Relaxed point defects in Cu2CdSiTeSe3 (Cm)

Each is one defect in a periodic cell, named by the atoms that it adds and removes. Nearby atoms may have rearranged, and its site needn't be the most stable one. Unless it was free, the lattice is the bulk crystal's, which may come from another functional.

One Se vacancy (Cd6Cu12Se17Si6Te6, charge +2), loosely relaxed in r2SCAN+rVV10:
47
Lattice="-4.0267 -8.2027 5.53 4.0267 -8.2027 -5.53 8.3474 -4.1014 5.5269" pbc="T T T"
Cd 6.244 -8.73 -2.536
Se 4.253 -12.243 -1.422
Te 3.872 -8.079 -1.363
Cu 4.642 -14.27 -0.344
Cu 4.128 -10.26 -0.052
Cu 0.074 -10.133 0.035
Cu 8.229 -10.086 -0.046
Cu 0.017 -6.297 -0.025
Cu 4.131 -5.916 0.009
Se 10.317 -14.133 1.185
Se 2.098 -10.509 1.212
Se 6.17 -10.024 1.2
Se 6.182 -6.397 1.175
Se 2.055 -5.984 1.213
Se 2.016 -2.38 1.186
Se 6.271 -14.523 1.295
Se 10.237 -10.445 1.263
Si 10.245 -12.324 2.603
Si 6.131 -8.199 2.612
Si 2.012 -4.18 2.638
Si 6.198 -16.382 2.666
Si 2.024 -12.209 2.75
Cd 6.299 -12.225 2.675
Cd 2.102 -8.22 2.654
Se 8.503 -12.336 4.118
Se 4.339 -8.178 4.073
Te 8.173 -16.407 4.246
Se 4.43 -16.298 4.157
Se 0.226 -12.186 4.16
Te 8.091 -8.26 4.172
Te 3.993 -4.077 4.178
Te 4.001 -12.225 4.259
Te -0.188 -8.22 4.271
Cu 7.829 -18.698 5.117
Cu 4.24 -6.248 5.483
Cu 8.334 -6.134 5.504
Cu 4.267 -14.364 5.574
Cu 4.308 -10.022 5.571
Cu 0.12 -10.32 5.68
Se 6.336 -14.106 6.755
Se 6.317 -10.472 6.752
Se 2.214 -9.997 6.765
Cd 2.248 -12.337 8.107
Cd 6.387 -8.187 8.13
Cd 6.38 -16.356 8.18
Si 6.232 -12.289 8.168
Se 4.437 -12.429 9.604

One Se vacancy (Cd6Cu12Se17Si6Te6, charge -2), relaxed in r2SCAN+rVV10:
47
Lattice="-4.0267 -8.2027 5.53 4.0267 -8.2027 -5.53 8.3474 -4.1014 5.5269" pbc="T T T"
Te 4.157 -8.209 -1.615
Se 4.237 -12.28 -1.479
Te 7.992 -12.103 -1.328
Cu 4.089 -6.137 -0.161
Cu 4.069 -10.261 -0.131
Cu 0.048 -14.392 0.016
Cu 4.093 -14.201 -0.034
Cu 0.025 -6.253 -0.034
Cu 0.102 -1.928 0.068
Cu 8.099 -9.983 0.19
Se 6.239 -14.549 1.035
Se 10.337 -14.131 1.211
Se 2.031 -10.495 1.164
Se 10.254 -10.499 1.168
Se 2.092 -5.938 1.199
Se 2.082 -14.252 1.301
Se 6.026 -6.332 1.337
Se 2.109 -2.151 1.344
Se 6.026 -10.073 1.352
Si 5.848 -16.437 2.415
Si 2 -12.378 2.545
Cd 6.307 -12.439 2.628
Cd 2.143 -8.23 2.6
Si 2.01 -4.044 2.569
Si 10.354 -12.306 2.654
Si 6.077 -8.2 2.681
Cd 3.616 -16.413 3.871
Se 0.21 -12.311 4.039
Te 7.894 -16.44 4.081
Se 8.526 -12.306 4.101
Te 3.972 -12.497 4.172
Te -0.159 -8.22 4.178
Se 4.321 -8.189 4.164
Te 8.105 -8.174 4.189
Cu 8.313 -14.311 5.438
Cu 4.322 -10.258 5.389
Cu 4.308 -6.129 5.411
Cu 0.075 -10.41 5.512
Cu 4.07 -14.607 5.685
Se 2.235 -10.108 6.556
Se 6.219 -14.133 6.701
Se 6.294 -10.484 6.747
Cd 6.354 -16.431 8.08
Si 6.213 -12.317 8.158
Cd 2.254 -12.199 8.168
Cd 6.274 -8.191 8.205
Se 4.454 -12.289 9.653

One Se vacancy (Cd6Cu12Se17Si6Te6, charge -1, atomic moments summing to 0.6 μB), relaxed in r2SCAN+rVV10:
47
Lattice="-4.0267 -8.2027 5.53 4.0267 -8.2027 -5.53 8.3474 -4.1014 5.5269" pbc="T T T"
Te 4.136 -8.205 -1.593
Se 4.239 -12.292 -1.457
Cu 4.07 -6.134 -0.151
Cu 4.048 -10.268 -0.133
Cu 0.072 -14.422 -0.001
Cu 4.066 -14.218 -0.028
Cu 0.101 -1.921 0.086
Cu 8.106 -10.2 0.191
Se 6.191 -14.57 1.086
Se 10.321 -14.117 1.197
Se 2.025 -10.486 1.164
Se 10.285 -10.475 1.168
Se 2.075 -5.93 1.188
Se 2.073 -14.272 1.324
Se 6.039 -10.041 1.293
Se 6.044 -6.352 1.286
Se 2.105 -2.134 1.369
Si 5.942 -16.426 2.51
Si 1.979 -12.371 2.53
Cd 6.34 -12.394 2.608
Si 10.354 -12.298 2.638
Cd 2.12 -8.22 2.587
Si 1.982 -4.047 2.56
Si 6.104 -8.193 2.683
Cd 3.602 -16.432 3.861
Te 7.965 -16.437 4.104
Te 3.978 -12.428 4.12
Se 0.231 -12.31 4.069
Se 8.539 -12.291 4.094
Se 4.314 -8.198 4.124
Te -0.17 -8.22 4.172
Te 8.113 -8.164 4.203
Te 3.97 -3.994 4.154
Cu 8.326 -14.285 5.43
Cu 4.269 -10.232 5.417
Cu 0.045 -10.4 5.505
Cu 8.357 -10.349 5.494
Cu 4.268 -6.182 5.45
Cu 4.077 -14.434 5.678
Se 2.179 -10.064 6.606
Se 6.241 -14.153 6.7
Se 6.271 -10.496 6.728
Cd 6.379 -16.426 8.134
Si 6.207 -12.321 8.15
Cd 2.278 -12.217 8.148
Cd 6.326 -8.195 8.159
Se 4.452 -12.307 9.646

One Te vacancy (Cd6Cu12Se18Si6Te5, charge +2), relaxed in r2SCAN+rVV10:
47
Lattice="-4.0267 -8.2027 5.53 4.0267 -8.2027 -5.53 8.3474 -4.1014 5.5269" pbc="T T T"
Se 4.232 -12.256 -1.428
Cu 4.109 -14.191 0.014
Cu 0.059 -10.17 -0.018
Cu 8.316 -10.158 -0.022
Cu 0.035 -6.246 -0.038
Cu 4.214 -5.673 0.336
Cu 4.227 -10.752 0.367
Se 6.186 -14.563 1.237
Se 10.38 -14.162 1.187
Se 2.014 -14.118 1.246
Se 10.392 -10.459 1.202
Se 6.257 -10.028 1.234
Se 6.228 -6.461 1.161
Se 2.061 -5.948 1.235
Se 1.992 -2.287 1.231
Se 2.073 -10.46 1.26
Cd 2.595 -16.41 2.342
Si 9.795 -12.314 2.293
Si 6.18 -16.407 2.64
Si 2.001 -12.297 2.687
Cd 6.21 -12.305 2.66
Cd 2.154 -8.2 2.702
Si 6.114 -8.209 2.666
Si 2.005 -4.115 2.664
Se 0.182 -12.328 4.102
Se 8.536 -12.31 4.143
Se 4.358 -8.189 4.145
Se 4.432 -16.392 4.165
Te 8.146 -16.406 4.191
Te 3.948 -12.293 4.25
Te -0.16 -8.191 4.24
Te 8.091 -8.206 4.203
Te 4.006 -4.099 4.173
Cu 8.403 -18.595 5.416
Cu 8.388 -6.008 5.407
Cu 4.302 -14.441 5.524
Cu 0.066 -10.385 5.538
Cu 4.259 -10.123 5.544
Cu 4.239 -6.238 5.53
Se 6.346 -14.118 6.729
Se 6.319 -10.507 6.712
Se 2.161 -10.003 6.729
Cd 2.237 -12.337 8.041
Cd 6.371 -8.284 8.145
Cd 6.329 -16.343 8.171
Si 6.255 -12.305 8.155
Se 4.427 -12.3 9.553

One Te vacancy (Cd6Cu12Se18Si6Te5, charge -2), loosely relaxed in r2SCAN+rVV10:
47
Lattice="-4.0267 -8.2027 5.53 4.0267 -8.2027 -5.53 8.3474 -4.1014 5.5269" pbc="T T T"
Si 2.217 -8.17 -2.977
Se 4.275 -12.262 -1.444
Cd 4.473 -8.195 -1.42
Cu 8.259 -9.994 -0.234
Cu 0.106 -10.136 -0.088
Cu 0.077 -6.297 -0.095
Cu 0.065 -14.4 0.023
Cu 4.033 -14.21 0.015
Cu 0.075 -1.938 0.014
Cu 4.326 -10.377 0.054
Cu 4.333 -6.01 0.09
Se 10.253 -10.456 1.037
Se 10.302 -14.139 1.108
Se 2.169 -10.495 1.146
Se 6.164 -14.579 1.175
Se 2.154 -5.958 1.152
Se 6.337 -10.069 1.277
Se 6.354 -6.361 1.287
Se 2.044 -14.272 1.377
Se 2.041 -2.149 1.375
Si 2.027 -4.071 2.546
Si 6.057 -16.396 2.626
Si 2.053 -12.363 2.569
Cd 2.217 -8.234 2.568
Cd 6.412 -12.372 2.697
Si 6.221 -8.223 2.658
Se 4.149 -16.344 3.835
Se 8.669 -12.316 4.036
Te 8.114 -16.407 4.119
Se 0.253 -12.364 4.081
Se 4.407 -8.214 4.092
Te 3.978 -4.095 4.143
Te 4.018 -12.298 4.173
Te -0.079 -8.218 4.185
Te 8.217 -8.194 4.18
Cu 4.329 -14.555 5.393
Cu 0.008 -10.423 5.531
Cu 4.271 -10.145 5.54
Cu 4.206 -6.244 5.466
Se 6.365 -14.14 6.692
Se 6.361 -10.493 6.729
Se 2.157 -10.029 6.714
Cd 6.433 -16.481 8.029
Si 6.292 -12.326 8.142
Cd 6.405 -8.147 8.084
Cd 2.317 -12.252 8.205
Se 4.541 -12.272 9.649

One Te vacancy (Cd6Cu12Se18Si6Te5, charge +1, atomic moments summing to 0.6 μB), loosely relaxed in r2SCAN+rVV10:
47
Lattice="-4.0267 -8.2027 5.53 4.0267 -8.2027 -5.53 8.3474 -4.1014 5.5269" pbc="T T T"
Se 4.23 -12.285 -1.439
Cu 4.141 -14.228 0.014
Cu 0.033 -10.149 -0.015
Cu 8.392 -10.19 0.069
Cu 4.239 -10.766 0.341
Cu 4.218 -5.65 0.337
Se 2.035 -14.117 1.225
Se 10.409 -14.148 1.23
Se 2.076 -10.487 1.233
Se 6.247 -10.02 1.233
Se 6.229 -6.453 1.163
Se 2.058 -5.937 1.223
Se 1.992 -2.299 1.225
Se 6.186 -14.588 1.257
Se 10.461 -10.454 1.263
Si 9.287 -12.292 2.008
Cd 2.644 -16.413 2.286
Si 6.174 -16.422 2.653
Si 2.038 -12.305 2.679
Cd 6.398 -12.309 2.734
Cd 2.16 -8.213 2.651
Si 6.101 -8.212 2.662
Si 2.016 -4.12 2.667
Se 0.215 -12.316 4.096
Se 4.335 -8.172 4.132
Se 4.418 -16.434 4.168
Te 8.133 -16.402 4.209
Te 4.014 -12.306 4.216
Te -0.147 -8.2 4.205
Te 8.077 -8.17 4.204
Te 3.999 -4.105 4.193
Se 8.673 -12.272 4.253
Cu 8.403 -18.604 5.418
Cu 8.374 -5.977 5.43
Cu 4.304 -14.456 5.51
Cu 0.065 -10.374 5.544
Cu 8.347 -10.294 5.511
Cu 4.238 -10.125 5.516
Cu 4.288 -6.237 5.598
Se 6.286 -10.487 6.73
Se 2.156 -10.022 6.736
Se 6.33 -14.129 6.754
Cd 2.214 -12.345 8.062
Si 6.239 -12.299 8.149
Cd 6.347 -8.229 8.135
Cd 6.323 -16.385 8.172
Se 4.421 -12.296 9.553

One Te vacancy (Cd6Cu12Se18Si6Te5, charge -1, atomic moments summing to 0.6 μB), relaxed in r2SCAN+rVV10:
47
Lattice="-4.0267 -8.2027 5.53 4.0267 -8.2027 -5.53 8.3474 -4.1014 5.5269" pbc="T T T"
Se 4.282 -12.277 -1.462
Cd 4.324 -8.197 -1.432
Cu 8.325 -10.038 -0.182
Cu 0.094 -10.135 -0.103
Cu 0.09 -6.281 -0.087
Cu 0.106 -14.438 -0.012
Cu 4.05 -14.201 0.021
Cu 0.114 -1.934 0.032
Cu 4.286 -10.462 0.087
Cu 4.311 -5.931 0.094
Se 10.341 -14.119 1.139
Se 10.33 -10.491 1.096
Se 6.183 -14.594 1.177
Se 2.135 -10.471 1.161
Se 6.317 -10.028 1.206
Se 6.334 -6.382 1.214
Se 2.155 -5.96 1.157
Se 2.06 -14.278 1.379
Se 2.076 -2.14 1.385
Si 6.071 -16.407 2.637
Si 2.066 -12.365 2.56
Cd 6.347 -12.351 2.618
Si 10.447 -12.29 2.587
Cd 2.2 -8.218 2.611
Si 6.205 -8.208 2.64
Si 2.054 -4.06 2.553
Se 4.193 -16.377 3.893
Se 8.597 -12.302 4.027
Te 8.123 -16.416 4.131
Se 0.253 -12.334 4.054
Se 4.414 -8.207 4.095
Te 4.02 -12.294 4.171
Te -0.09 -8.212 4.202
Te 8.2 -8.182 4.173
Te 4.007 -4.103 4.152
Cu 4.359 -14.542 5.39
Cu 0.036 -10.421 5.538
Cu 4.279 -10.144 5.534
Cu 4.233 -6.249 5.482
Se 6.37 -14.129 6.689
Se 6.366 -10.491 6.716
Se 2.175 -10.022 6.712
Cd 6.419 -16.448 8.038
Si 6.3 -12.318 8.14
Cd 6.396 -8.173 8.089
Cd 2.319 -12.264 8.157
Se 4.53 -12.303 9.623

One Cu vacancy (Cd6Cu11Se18Si6Te6, charge -1), loosely relaxed in r2SCAN+rVV10:
47
Lattice="-4.0267 -8.2027 5.53 4.0267 -8.2027 -5.53 8.3474 -4.1014 5.5269" pbc="T T T"
Se 4.26 -12.316 -1.412
Te 3.895 -8.197 -1.356
Cu 4.135 -10.356 -0.031
Cu 8.294 -10.129 0.018
Cu 4.15 -6.031 -0.014
Cu 4.108 -14.247 0.051
Se 6.195 -14.588 1.226
Se 1.996 -14.049 1.167
Se 10.365 -10.562 1.16
Se 2.071 -10.462 1.226
Se 6.194 -10.026 1.219
Se 6.194 -6.369 1.242
Se 2.068 -5.916 1.214
Se 2.055 -2.266 1.218
Se 10.321 -14.181 1.256
Cd 2.148 -16.315 2.547
Si 2.046 -12.309 2.63
Cd 6.295 -12.31 2.638
Si 10.244 -12.306 2.622
Cd 2.171 -8.194 2.634
Si 6.155 -8.206 2.645
Si 2.006 -4.089 2.636
Si 6.157 -16.398 2.673
Se 4.319 -16.402 4.084
Se 0.25 -12.293 4.101
Se 8.487 -12.342 4.128
Se 4.375 -8.197 4.119
Te 4.001 -12.296 4.22
Te -0.13 -8.194 4.188
Te 8.143 -8.198 4.183
Te 3.993 -4.09 4.181
Te 8.052 -16.608 4.282
Cu 8.383 -14.366 5.424
Cu 4.252 -14.48 5.522
Cu 0.109 -10.352 5.506
Cu 8.351 -10.374 5.503
Cu 4.253 -6.242 5.516
Cu 8.347 -5.987 5.476
Cu 4.26 -10.13 5.553
Se 6.327 -14.164 6.74
Se 6.305 -10.501 6.781
Se 2.163 -10.015 6.756
Cd 6.41 -16.505 8.093
Si 6.211 -12.355 8.184
Cd 2.34 -12.289 8.213
Cd 6.299 -8.23 8.256
Se 4.512 -12.203 9.693

One Cd vacancy (Cd5Cu12Se18Si6Te6, charge -2), loosely relaxed in r2SCAN+rVV10:
47
Lattice="-4.0267 -8.2027 5.53 4.0267 -8.2027 -5.53 8.3474 -4.1014 5.5269" pbc="T T T"
Te 4.148 -8.206 -1.623
Se 4.297 -12.322 -1.408
Cu 4.142 -10.252 -0.131
Cu 8.276 -10.057 -0.083
Cu 4.163 -6.14 -0.141
Cu 0.027 -10.136 0.004
Cu 0.033 -6.258 -0.026
Cu 0.074 -14.438 0.093
Cu 4.065 -14.212 0.075
Cu 0.088 -1.936 0.073
Se 6.176 -14.605 1.243
Se 10.313 -14.128 1.224
Se 10.281 -10.496 1.209
Se 2.105 -10.446 1.197
Se 6.194 -10.017 1.202
Se 6.193 -6.378 1.212
Se 2.116 -5.967 1.179
Se 2.073 -14.222 1.395
Se 2.064 -2.192 1.387
Si 2.022 -12.321 2.584
Cd 6.284 -12.304 2.616
Cd 2.147 -8.203 2.63
Si 6.144 -8.203 2.63
Si 2.025 -4.095 2.577
Si 6.059 -16.411 2.715
Si 10.345 -12.306 2.683
Cd -1.94 -4.081 2.673
Se 4.181 -16.4 3.957
Se 0.261 -12.26 4.121
Se 8.497 -12.304 4.096
Se 4.366 -8.201 4.117
Te 8.105 -16.42 4.216
Te 3.986 -12.293 4.195
Te -0.139 -8.195 4.234
Te 8.122 -8.178 4.201
Te 3.981 -4.107 4.191
Cu 4.245 -14.54 5.44
Cu 4.245 -10.143 5.542
Cu 4.221 -6.254 5.529
Cu 0.04 -10.363 5.6
Se 6.275 -14.129 6.751
Se 6.306 -10.481 6.777
Se 2.167 -10.02 6.776
Cd 6.419 -16.433 8.159
Cd 2.269 -12.306 8.177
Si 6.242 -12.314 8.197
Se 4.469 -12.286 9.681

One Cd vacancy (Cd5Cu12Se18Si6Te6, charge -1, atomic moments summing to 0.8 μB), loosely relaxed in r2SCAN+rVV10:
47
Lattice="-4.0267 -8.2027 5.53 4.0267 -8.2027 -5.53 8.3474 -4.1014 5.5269" pbc="T T T"
Te 4.155 -8.206 -1.632
Se 4.283 -12.316 -1.405
Cu 4.147 -10.252 -0.132
Cu 8.272 -10.046 -0.088
Cu 4.162 -6.141 -0.144
Cu 0.034 -10.134 0.005
Cu 0.041 -6.264 -0.024
Cu 0.078 -14.435 0.089
Cu 4.06 -14.209 0.067
Cu 0.094 -1.937 0.064
Se 6.174 -14.603 1.24
Se 10.321 -14.127 1.226
Se 10.282 -10.49 1.204
Se 2.108 -10.449 1.198
Se 6.195 -10.016 1.209
Se 6.188 -6.381 1.219
Se 2.119 -5.965 1.183
Se 2.073 -14.219 1.39
Se 2.062 -2.19 1.388
Si 2.024 -12.323 2.593
Cd 6.291 -12.306 2.616
Cd 2.15 -8.204 2.628
Si 6.148 -8.202 2.643
Si 2.027 -4.092 2.583
Si 6.059 -16.414 2.711
Si 10.343 -12.303 2.681
Se 4.165 -16.396 3.944
Se 0.247 -12.267 4.122
Se 8.5 -12.306 4.101
Se 4.36 -8.198 4.125
Te 8.098 -16.416 4.22
Te 3.993 -12.301 4.199
Te -0.134 -8.2 4.234
Te 8.128 -8.184 4.208
Te 3.989 -4.104 4.193
Cu 4.242 -14.553 5.447
Cu 4.252 -10.142 5.542
Cu 4.227 -6.252 5.534
Cu 0.035 -10.374 5.599
Se 6.279 -14.128 6.748
Se 6.311 -10.482 6.778
Se 2.166 -10.02 6.769
Cd 6.405 -16.428 8.153
Cd 2.272 -12.304 8.172
Si 6.238 -12.315 8.199
Cd 6.392 -8.185 8.195
Se 4.463 -12.283 9.683

One Si vacancy (Cd6Cu12Se18Si5Te6, charge -4), loosely relaxed in r2SCAN+rVV10:
47
Lattice="-4.0267 -8.2027 5.53 4.0267 -8.2027 -5.53 8.3474 -4.1014 5.5269" pbc="T T T"
Se 4.28 -12.267 -1.455
Te 3.92 -8.215 -1.375
Cu 0.066 -14.336 -0.047
Cu 4.263 -14.163 0.037
Cu 4.127 -10.351 0.005
Cu 8.196 -10.074 -0.008
Cu 4.115 -6.047 -0.016
Cu 0.035 -1.924 0.003
Se 2.106 -14.159 1.242
Se 10.319 -14.155 1.229
Se 10.303 -10.547 1.18
Se 2.095 -2.259 1.222
Se 6.19 -14.685 1.251
Se 2.055 -10.463 1.266
Se 6.161 -10.059 1.299
Se 6.135 -6.367 1.288
Se 2.052 -5.945 1.255
Cd 6.278 -12.496 2.478
Si 2.049 -12.339 2.64
Si 10.251 -12.332 2.638
Si 2.055 -4.069 2.642
Cd 2.184 -8.22 2.747
Si 6.102 -8.21 2.663
Cd 2.406 -16.391 2.818
Cd 10.277 -16.406 2.836
Se 0.196 -12.331 4.037
Te 7.922 -16.429 4.083
Se 8.474 -12.319 4.115
Te 8.153 -8.193 4.15
Se 4.526 -16.412 4.167
Te 4.017 -12.333 4.178
Te -0.158 -8.187 4.242
Se 4.393 -8.193 4.205
Te 4.041 -4.072 4.152
Cu 8.386 -14.385 5.44
Cu 4.149 -14.541 5.503
Cu 0.206 -10.42 5.508
Cu 8.339 -10.361 5.506
Cu 4.139 -10.201 5.568
Cu 4.144 -6.176 5.564
Se 6.281 -14.082 6.705
Se 6.275 -10.461 6.771
Se 2.132 -9.955 6.755
Cd 6.386 -16.417 7.988
Cd 2.293 -12.132 8
Si 6.245 -12.297 8.175
Se 4.455 -12.28 9.641

One Si vacancy (Cd6Cu12Se18Si5Te6, charge -3, atomic moments summing to 0.8 μB), loosely relaxed in r2SCAN+rVV10:
47
Lattice="-4.0267 -8.2027 5.53 4.0267 -8.2027 -5.53 8.3474 -4.1014 5.5269" pbc="T T T"
Se 4.265 -12.264 -1.448
Te 3.907 -8.211 -1.362
Cu 0.072 -14.319 -0.058
Cu 4.257 -14.17 0.015
Cu 4.126 -10.35 0.007
Cu 8.193 -10.056 0.001
Cu 4.12 -6.048 -0.01
Cu 0.04 -1.918 0.006
Se 6.193 -14.668 1.211
Se 10.326 -14.156 1.234
Se 2.111 -14.147 1.238
Se 10.309 -10.538 1.179
Se 2.095 -2.26 1.234
Se 2.056 -10.467 1.265
Se 6.158 -10.063 1.299
Se 6.141 -6.357 1.292
Se 2.056 -5.944 1.257
Cd 6.286 -12.494 2.517
Si 2.037 -12.332 2.644
Si 10.25 -12.328 2.637
Si 2.039 -4.076 2.645
Cd 2.177 -8.218 2.734
Si 6.131 -8.208 2.659
Cd 2.358 -16.389 2.802
Cd 10.272 -16.41 2.833
Se 4.503 -16.429 4.123
Te 7.911 -16.424 4.056
Se 0.201 -12.324 4.062
Se 8.476 -12.329 4.123
Te 4.012 -12.351 4.208
Te -0.167 -8.186 4.229
Se 4.405 -8.192 4.175
Te 8.156 -8.192 4.168
Te 4.032 -4.061 4.183
Cu 8.389 -14.398 5.442
Cu 4.143 -14.583 5.496
Cu 0.206 -10.402 5.51
Cu 8.343 -10.366 5.506
Cu 4.162 -10.186 5.551
Cu 4.167 -6.194 5.561
Se 6.28 -14.097 6.699
Se 2.158 -9.969 6.728
Se 6.283 -10.46 6.77
Cd 6.392 -16.418 8.008
Cd 2.291 -12.134 8.047
Si 6.234 -12.301 8.162
Se 4.46 -12.272 9.652

One interstitial Se atom (Cd6Cu12Se19Si6Te6, charge -2), loosely relaxed in r2SCAN+rVV10:
49
Lattice="-4.0267 -8.2027 5.53 4.0267 -8.2027 -5.53 8.3474 -4.1014 5.5269" pbc="T T T"
Cd 2.324 -11.096 -1.861
Te 3.83 -8.112 -1.439
Se 4.963 -12.268 -0.416
Cu 8.208 -10.204 -0.093
Cu 3.881 -14.301 -0.024
Cu 3.986 -10.168 0.018
Cu 4.297 -6.001 -0.006
Cu 0.09 -6.338 0.104
Cu -0.086 -2.422 0.486
Se 10.278 -10.352 1.133
Se 6.356 -6.259 1.138
Se 6.121 -14.821 1.169
Se 1.868 -14.197 1.2
Se 10.161 -13.972 1.219
Se 6.167 -9.737 1.152
Se 2.266 -5.95 1.18
Se 1.922 -10.42 1.273
Se 2.15 -2.29 1.291
Cd 6.28 -12.282 2.129
Se -0.403 -4.516 2.201
Si 10.147 -12.149 2.528
Si 6.207 -16.555 2.572
Cd 2.217 -16.446 2.613
Si 1.979 -12.349 2.567
Si 6.245 -8.028 2.609
Cd 2.231 -8.099 2.666
Si 1.781 -4.144 2.774
Te 4.063 -12.322 3.936
Se 8.343 -12.243 3.962
Te 4.105 -4.11 4.028
Te 8.196 -16.616 4.061
Se 4.424 -16.438 4.05
Se 0.266 -12.284 4.106
Te -0.164 -8.178 4.08
Se 4.452 -8.108 4.089
Te 8.175 -8.271 4.165
Cu 8.386 -14.312 5.227
Cu 8.26 -18.809 5.332
Cu 4.134 -10.161 5.273
Cu 4.367 -14.428 5.354
Cu 0.101 -10.298 5.48
Cu 4.124 -6.166 5.493
Se 6.104 -10.737 6.506
Se 6.384 -14.247 6.64
Se 2.196 -10.15 6.663
Si 6.19 -12.377 8
Cd 6.422 -16.369 8.144
Cd 2.442 -12.293 8.19
Se 4.58 -12.606 9.65

One interstitial Se atom (Cd6Cu12Se19Si6Te6, charge -1, atomic moments summing to 0.8 μB), loosely relaxed in r2SCAN+rVV10:
49
Lattice="-4.0267 -8.2027 5.53 4.0267 -8.2027 -5.53 8.3474 -4.1014 5.5269" pbc="T T T"
Cd 2.241 -11.179 -1.893
Te 3.804 -8.138 -1.429
Se 4.873 -12.352 -0.625
Cu 3.96 -10.257 -0.076
Cu 8.213 -10.195 -0.114
Cu 3.966 -14.412 0.007
Cu 4.21 -6.036 0.003
Cu -0.024 -6.262 0.22
Cu -0.036 -2.244 0.276
Se 10.267 -10.345 1.136
Se 6.127 -9.824 1.075
Se 6.301 -6.295 1.106
Se 6.163 -14.76 1.165
Se 1.941 -14.183 1.215
Se 10.124 -13.904 1.202
Se 2.197 -6.001 1.246
Se 1.946 -10.444 1.273
Se 2.203 -2.255 1.265
Se -0.394 -4.149 1.821
Cd 6.291 -12.272 2.203
Si 6.211 -8.092 2.53
Si 6.223 -16.52 2.572
Cd 2.2 -16.427 2.645
Cd -1.876 -12.272 2.596
Si 2.007 -12.344 2.602
Si 10.117 -12.116 2.56
Cd 2.241 -8.177 2.712
Si 1.801 -4.126 2.701
Se 4.433 -16.433 4.038
Te 4.085 -12.313 3.991
Se 8.339 -12.203 4.036
Te 8.162 -8.314 4.043
Te 4.091 -4.103 4.015
Te 8.164 -16.589 4.141
Se 0.278 -12.311 4.12
Te -0.145 -8.262 4.122
Se 4.48 -8.171 4.082
Cu 8.379 -14.275 5.278
Cu 8.305 -18.788 5.424
Cu 4.333 -14.444 5.363
Cu 4.288 -10.181 5.366
Cu 4.149 -6.195 5.424
Cu 0.184 -10.358 5.518
Se 6.345 -14.231 6.654
Se 2.268 -10.12 6.675
Se 6.12 -10.655 6.814
Si 6.194 -12.454 8.107
Cd 2.41 -12.321 8.163
Se 4.513 -12.595 9.719

One interstitial Se atom (Cd6Cu12Se19Si6Te6, charge -3, atomic moments summing to 0.6 μB), loosely relaxed in r2SCAN+rVV10:
49
Lattice="-4.0267 -8.2027 5.53 4.0267 -8.2027 -5.53 8.3474 -4.1014 5.5269" pbc="T T T"
Cd 2.313 -11.065 -1.857
Te 3.853 -8.08 -1.441
Se 4.998 -12.273 -0.408
Cu 8.211 -10.21 -0.062
Cu 3.895 -14.296 -0.017
Cu 3.987 -10.172 0.002
Cu 4.302 -5.99 0.006
Cu 0.09 -6.318 0.129
Cu -0.104 -2.427 0.493
Se 10.295 -10.35 1.148
Se 6.092 -14.85 1.194
Se 1.868 -14.171 1.185
Se 10.147 -13.951 1.195
Se 6.153 -9.722 1.159
Se 6.363 -6.24 1.155
Se 2.272 -5.976 1.19
Se 1.931 -10.415 1.276
Se 2.135 -2.285 1.283
Cd 6.327 -12.28 2.108
Se -0.42 -4.509 2.195
Si 10.156 -12.155 2.546
Si 6.17 -16.606 2.582
Cd 2.201 -16.425 2.569
Cd -1.912 -12.273 2.627
Si 1.996 -12.338 2.583
Si 6.245 -8.019 2.616
Cd 2.248 -8.134 2.657
Si 1.768 -4.155 2.768
Te 4.089 -12.345 3.945
Te 8.185 -16.621 4.01
Se 8.338 -12.221 3.971
Te 4.117 -4.108 4.044
Se 4.378 -16.456 4.056
Se 0.274 -12.278 4.113
Te -0.154 -8.155 4.062
Se 4.462 -8.109 4.11
Te 8.179 -8.263 4.165
Cu 8.414 -14.315 5.18
Cu 8.26 -18.795 5.315
Cu 4.128 -10.174 5.28
Cu 4.378 -14.45 5.372
Cu 0.066 -10.28 5.45
Cu 4.09 -6.172 5.504
Se 6.101 -10.759 6.503
Se 6.412 -14.262 6.636
Se 2.159 -10.178 6.63
Si 6.196 -12.394 7.999
Cd 2.439 -12.273 8.21
Se 4.582 -12.609 9.647

One interstitial Te atom (Cd6Cu12Se18Si6Te7, charge -2), loosely relaxed in r2SCAN+rVV10:
49
Lattice="-4.0267 -8.2027 5.53 4.0267 -8.2027 -5.53 8.3474 -4.1014 5.5269" pbc="T T T"
Cd 2.38 -10.823 -1.711
Te 3.875 -8.094 -1.408
Cu 3.398 -13.991 -0.745
Se 4.976 -12.269 -0.283
Cu 8.181 -10.223 -0.081
Cu 0.126 -6.372 0.088
Cu 4.292 -6.035 0.107
Cu 0.086 -1.941 0.111
Cu 4.095 -10.102 0.183
Se 6.116 -14.919 1.13
Se 10.266 -10.352 1.122
Se 1.938 -14.196 1.152
Se 10.321 -13.964 1.178
Se 6.389 -6.35 1.184
Se 2.231 -5.993 1.25
Se 1.932 -10.418 1.327
Se 6.236 -9.83 1.319
Se 2.085 -2.376 1.332
Cd 6.262 -12.464 2.21
Te -0.739 -4.731 2.433
Si 10.206 -12.16 2.498
Si 6.18 -16.595 2.582
Cd 2.198 -16.472 2.556
Si 1.996 -12.386 2.574
Cd -1.927 -12.382 2.728
Si 6.277 -8.074 2.707
Cd 2.24 -8.121 2.783
Si 1.737 -4.185 2.881
Te 8.222 -16.609 3.943
Se 8.41 -12.294 3.947
Se 4.372 -16.496 4.029
Te 4.048 -12.358 4.003
Se 0.292 -12.369 4.142
Te 4.077 -4.16 4.092
Te -0.175 -8.263 4.18
Se 4.484 -8.112 4.178
Te 8.193 -8.231 4.305
Cu 8.395 -14.382 5.241
Cu 4.125 -10.156 5.332
Cu 8.284 -18.657 5.404
Cu 4.383 -14.515 5.35
Cu 0.068 -10.412 5.539
Cu 4.189 -6.183 5.649
Se 6.158 -11.055 6.31
Se 6.396 -14.433 6.663
Se 2.176 -10.216 6.692
Si 6.274 -12.537 7.992
Cd 2.359 -12.369 8.18
Se 4.565 -12.438 9.582
